Relaxed structures: R-3m SrCN2(01-12) on I-42d CuInS2(101)

3 cells of SrCN2(01-12) on 2 of CuInS2(101), with [01-1-1] along [010]; the film is strained by +4.5% and −0.7% in the plane and +0.4% along its normal. The learned potential PET-MAD placed the film on the substrate, for up to three pairs of terminations. DFT then relaxed up to 6 Å on each side of the interface, with the rest of the substrate held and the rest of the film rigid, and the same atoms of each slab alone.

The interface (18 C, 20 Cu, 20 In, 36 N, 40 S and 18 Sr atoms), relaxed in r2SCAN+rVV10:
152
Lattice="5.4971 0 0 0 12.3887 0 0 0 56" pbc="T T F"
S 1.465 2.058 7.083
S 4.213 8.253 7.083
Cu 5.491 0.662 7.72
Cu 2.743 6.857 7.72
Cu 0.31 3.42 8.371
Cu 3.058 9.614 8.371
S 1.242 5.568 8.55
S 3.99 11.762 8.55
In 2.645 1.441 9.131
In 5.393 7.635 9.131
S 4.224 3.237 9.915
S 1.476 9.432 9.915
In 2.75 5.154 10.499
In 0.001 11.348 10.499
S 1.394 0.859 11.238
S 4.143 7.053 11.238
Cu 0.013 2.629 11.721
Cu 2.761 8.823 11.721
S 1.215 4.486 12.333
S 3.963 10.68 12.333
Cu 2.748 0.145 12.948
Cu 0 6.339 12.948
S 4.123 1.927 13.421
S 1.374 8.122 13.421
In 2.748 3.852 14.18
In 0 10.046 14.18
S 4.282 5.705 14.796
S 1.534 11.899 14.796
In 0 1.364 15.412
In 2.748 7.559 15.412
S 1.374 3.289 16.17
S 4.123 9.483 16.17
Cu 0 5.071 16.643
Cu 2.748 11.266 16.643
S 3.963 0.73 17.259
S 1.215 6.925 17.259
Cu 2.748 2.584 17.875
Cu 0 8.778 17.875
S 4.123 4.367 18.348
S 1.374 10.561 18.348
In 0 0.097 19.106
In 2.748 6.291 19.106
S 1.534 1.95 19.722
S 4.282 8.144 19.722
In 0 3.803 20.338
In 2.748 9.998 20.338
S 1.374 5.728 21.097
S 4.123 11.922 21.097
Cu 2.748 1.316 21.569
Cu 0 7.51 21.569
S 3.963 3.17 22.185
S 1.215 9.364 22.185
Cu 2.748 5.023 22.801
Cu 0 11.217 22.801
S 1.374 0.611 23.274
S 4.123 6.806 23.274
In 0 2.536 24.033
In 2.748 8.73 24.033
S 1.534 4.389 24.648
S 4.282 10.584 24.648
In 2.748 0.048 25.264
In 0 6.243 25.264
S 4.091 1.988 26.005
S 1.387 8.154 26.042
Cu 2.77 3.816 26.53
Cu 5.48 9.92 26.516
S 1.193 11.812 27.068
S 3.997 5.649 27.157
Cu 5.378 1.194 27.76
Cu 2.692 7.451 27.821
S 1.183 3.101 28.054
S 4.119 9.226 28.238
In 2.732 11.183 28.913
In 0.097 5.152 29.05
In 3.139 2.641 29.37
S 4.302 0.566 29.67
S 1.597 6.926 29.775
In 0.042 8.818 30.24
S 4.101 4.309 30.797
S 1.334 10.799 30.831
N 4.758 8.5 32.263
C 0.33 8.483 32.938
Sr 3.184 6.422 33.142
Sr 3.269 10.807 33.18
N 4.924 0.282 33.378
C 0.642 0.404 33.408
Sr 3.544 2.469 33.442
N 1.79 4.334 33.389
N 1.866 0.519 33.514
C 0.579 4.513 33.547
N 1.362 8.478 33.563
N 4.899 4.69 33.829
N 3.091 6.641 35.717
N 3.117 10.61 35.72
N 3.088 2.464 35.974
Sr 1.519 0.377 36.189
Sr 1.461 4.52 36.183
C 4.213 6.615 36.226
Sr 1.486 8.616 36.218
C 4.249 10.651 36.21
C 4.254 2.442 36.36
N 5.433 2.416 36.717
N 5.337 6.596 36.728
N 5.381 10.689 36.69
N 1.79 0.435 38.758
N 1.79 4.565 38.758
N 1.79 8.694 38.758
C 2.886 0.319 39.306
Sr 0.136 2.383 39.306
C 2.886 4.448 39.306
Sr 0.136 6.512 39.306
C 2.886 8.578 39.306
Sr 0.136 10.642 39.306
N 3.983 0.205 39.854
N 3.983 4.334 39.854
N 3.983 8.464 39.854
N 0.387 2.5 41.889
N 0.387 6.63 41.889
N 0.387 10.759 41.889
Sr 4.231 0.318 42.437
C 1.484 2.384 42.437
Sr 4.231 4.448 42.437
C 1.484 6.513 42.437
Sr 4.231 8.577 42.437
C 1.484 10.643 42.437
N 2.58 2.27 42.984
N 2.58 6.399 42.984
N 2.58 10.529 42.984
N 4.471 0.269 45.053
N 4.471 4.398 45.053
N 4.471 8.528 45.053
C 0.111 0.264 45.52
C 0.111 4.394 45.52
C 0.111 8.524 45.52
Sr 2.861 2.33 45.581
Sr 2.861 6.46 45.581
Sr 2.861 10.589 45.581
N 1.248 0.264 45.988
N 1.248 4.393 45.988
N 1.248 8.523 45.988
N 2.949 2.33 48.235
N 2.949 6.46 48.235
N 2.949 10.589 48.235
Sr 1.328 0.269 48.544
Sr 1.328 4.399 48.544
Sr 1.328 8.528 48.544
C 4.141 2.332 48.581
C 4.141 6.462 48.581
C 4.141 10.591 48.581
N 5.321 2.336 48.894
N 5.321 6.465 48.894
N 5.321 10.595 48.894

The strained slab of R-3m SrCN2(01-12) alone (18 C, 36 N and 18 Sr atoms), relaxed in r2SCAN+rVV10:
72
Lattice="5.4971 0 0 0 12.3887 0 0 0 30.24" pbc="T T F"
N 4.561 0.385 7.155
N 4.562 4.514 7.159
N 4.562 8.645 7.158
C 0.25 0.384 7.454
Sr 3.062 2.449 7.476
C 0.251 4.514 7.455
Sr 3.063 6.579 7.476
C 0.251 8.644 7.455
Sr 3.062 10.709 7.476
N 1.45 0.384 7.77
N 1.451 4.513 7.77
N 1.45 8.643 7.77
N 3.086 2.451 10.026
N 3.086 6.581 10.027
N 3.086 10.711 10.026
Sr 1.475 0.382 10.418
Sr 1.475 4.512 10.418
Sr 1.475 8.642 10.418
C 4.229 2.447 10.485
C 4.229 6.577 10.486
C 4.229 10.706 10.485
N 5.374 2.442 10.938
N 5.374 6.572 10.938
N 5.374 10.701 10.938
N 1.773 0.443 13
N 1.773 4.573 13
N 1.773 8.702 13
C 2.869 0.327 13.548
Sr 0.119 2.391 13.548
C 2.869 4.457 13.548
Sr 0.119 6.521 13.548
C 2.869 8.586 13.548
Sr 0.119 10.65 13.548
N 3.966 0.213 14.096
N 3.966 4.343 14.096
N 3.966 8.472 14.096
N 0.37 2.508 16.131
N 0.37 6.638 16.131
N 0.37 10.767 16.131
Sr 4.214 0.326 16.679
C 1.467 2.392 16.679
Sr 4.214 4.456 16.679
C 1.467 6.521 16.679
Sr 4.214 8.585 16.679
C 1.467 10.651 16.679
N 2.563 2.278 17.227
N 2.563 6.407 17.227
N 2.563 10.537 17.227
N 4.454 0.277 19.295
N 4.454 4.406 19.295
N 4.454 8.536 19.295
C 0.094 0.273 19.762
Sr 2.844 2.338 19.823
C 0.094 4.402 19.762
Sr 2.844 6.468 19.823
C 0.094 8.532 19.762
Sr 2.844 10.597 19.823
N 1.23 0.272 20.23
N 1.23 4.402 20.23
N 1.23 8.531 20.23
N 2.932 2.338 22.477
N 2.932 6.468 22.477
N 2.932 10.598 22.477
Sr 1.311 0.278 22.787
C 4.124 2.34 22.823
Sr 1.311 4.407 22.787
C 4.124 6.47 22.823
Sr 1.311 8.537 22.787
C 4.124 10.6 22.823
N 5.303 2.344 23.136
N 5.303 6.474 23.136
N 5.303 10.603 23.136

The interface (18 C, 20 Cu, 20 In, 36 N, 40 S and 18 Sr atoms), relaxed in r2SCAN+rVV10:
152
Lattice="5.4971 0 0 0 12.3887 0 0 0 56" pbc="T T F"
S 1.353 5.666 7.079
S 4.101 11.86 7.079
S 4.359 3.288 8.28
S 1.611 9.483 8.28
In 3.139 1.217 8.364
In 0.39 7.411 8.364
In 2.766 5.019 8.945
In 0.017 11.214 8.945
S 1.266 0.827 9.862
S 4.014 7.021 9.862
Cu 5.394 2.672 10.22
Cu 2.646 8.867 10.22
S 1.237 4.461 10.864
S 3.985 10.655 10.864
Cu 2.767 0.115 11.466
Cu 0.018 6.309 11.466
S 4.109 1.922 11.976
S 1.361 8.117 11.976
In 2.748 3.852 12.724
In 0 10.046 12.724
S 4.282 5.705 13.339
S 1.534 11.899 13.339
In 0 1.364 13.955
In 2.748 7.559 13.955
S 1.374 3.289 14.714
S 4.123 9.483 14.714
Cu 0 5.071 15.187
Cu 2.748 11.266 15.187
S 3.963 0.73 15.802
S 1.215 6.925 15.802
Cu 2.748 2.584 16.418
Cu 0 8.778 16.418
S 4.123 4.367 16.891
S 1.374 10.561 16.891
In 0 0.097 17.65
In 2.748 6.291 17.65
S 1.534 1.95 18.266
S 4.282 8.144 18.266
In 0 3.803 18.881
In 2.748 9.998 18.881
S 1.374 5.728 19.64
S 4.123 11.922 19.64
Cu 2.748 1.316 20.113
Cu 0 7.51 20.113
S 3.963 3.17 20.729
S 1.215 9.364 20.729
Cu 2.748 5.023 21.345
Cu 0 11.217 21.345
S 1.374 0.611 21.817
S 4.123 6.806 21.817
In 0 2.536 22.576
In 2.748 8.73 22.576
S 1.534 4.389 23.192
S 4.282 10.584 23.192
In 2.748 0.048 23.808
In 0 6.243 23.808
S 4.123 1.972 24.567
S 1.374 8.167 24.567
Cu 2.748 3.755 25.039
Cu 0 9.95 25.039
S 3.963 5.609 25.655
S 1.215 11.803 25.655
Cu 0.015 1.276 26.262
Cu 2.744 7.462 26.269
S 1.406 3.045 26.745
S 4.094 9.258 26.721
In 0.004 4.936 27.476
In 2.712 11.149 27.539
S 4.237 0.662 28.073
S 1.459 6.844 28.072
In 2.734 2.521 28.8
In 5.351 8.645 28.773
Cu 0.346 0.301 29.544
S 1.241 10.616 29.504
S 4.198 4.45 29.563
Cu 3.04 6.376 29.551
S 1.445 1.807 30.703
S 3.939 8.076 30.67
Cu 0.424 3.85 30.808
Cu 1.923 9.079 30.915
N 1.028 4.434 32.577
N 1.106 8.457 32.642
C 2.178 4.297 33.015
Sr 4.91 6.326 33.039
Sr 4.882 1.982 33.144
Sr 4.846 10.326 33.136
C 2.185 8.337 33.245
N 0.873 12.305 33.278
C 2.084 12.337 33.393
N 3.305 4.176 33.482
N 3.315 12.376 33.539
N 3.266 8.219 33.794
N 5.113 6.207 35.637
N 5.071 2.134 35.699
N 5.072 10.277 35.73
C 0.708 2.101 36.184
Sr 3.465 4.155 36.154
C 0.727 6.193 36.171
C 0.709 10.304 36.21
Sr 3.479 12.381 36.173
Sr 3.493 8.252 36.27
N 1.839 2.07 36.669
N 1.837 6.18 36.706
N 1.841 10.327 36.697
N 3.751 0.071 38.758
N 3.751 4.2 38.758
N 3.751 8.33 38.758
Sr 2.097 2.018 39.306
C 4.847 4.084 39.306
Sr 2.097 6.148 39.306
C 4.847 8.213 39.306
Sr 2.097 10.277 39.306
C 4.847 12.343 39.306
N 0.447 3.97 39.854
N 0.447 8.1 39.854
N 0.447 12.229 39.854
N 2.348 2.135 41.889
N 2.348 6.265 41.889
N 2.348 10.395 41.889
C 3.445 2.019 42.437
Sr 0.695 4.083 42.437
C 3.445 6.149 42.437
Sr 0.695 8.213 42.437
C 3.445 10.278 42.437
Sr 0.695 12.342 42.437
N 4.541 1.905 42.984
N 4.541 6.035 42.984
N 4.541 10.164 42.984
N 0.935 4.034 45.053
N 0.935 8.163 45.053
N 0.935 12.293 45.053
C 2.072 4.029 45.52
C 2.072 8.159 45.52
C 2.072 12.289 45.52
Sr 4.822 1.965 45.581
Sr 4.822 6.095 45.581
Sr 4.822 10.225 45.581
N 3.208 4.029 45.988
N 3.208 8.158 45.988
N 3.208 12.288 45.988
N 4.91 1.966 48.235
N 4.91 6.095 48.235
N 4.91 10.225 48.235
Sr 3.289 4.034 48.544
Sr 3.289 8.164 48.544
Sr 3.289 12.293 48.544
C 0.605 1.968 48.581
C 0.605 6.097 48.581
C 0.605 10.227 48.581
N 1.784 1.971 48.894
N 1.784 6.101 48.894
N 1.784 10.23 48.894
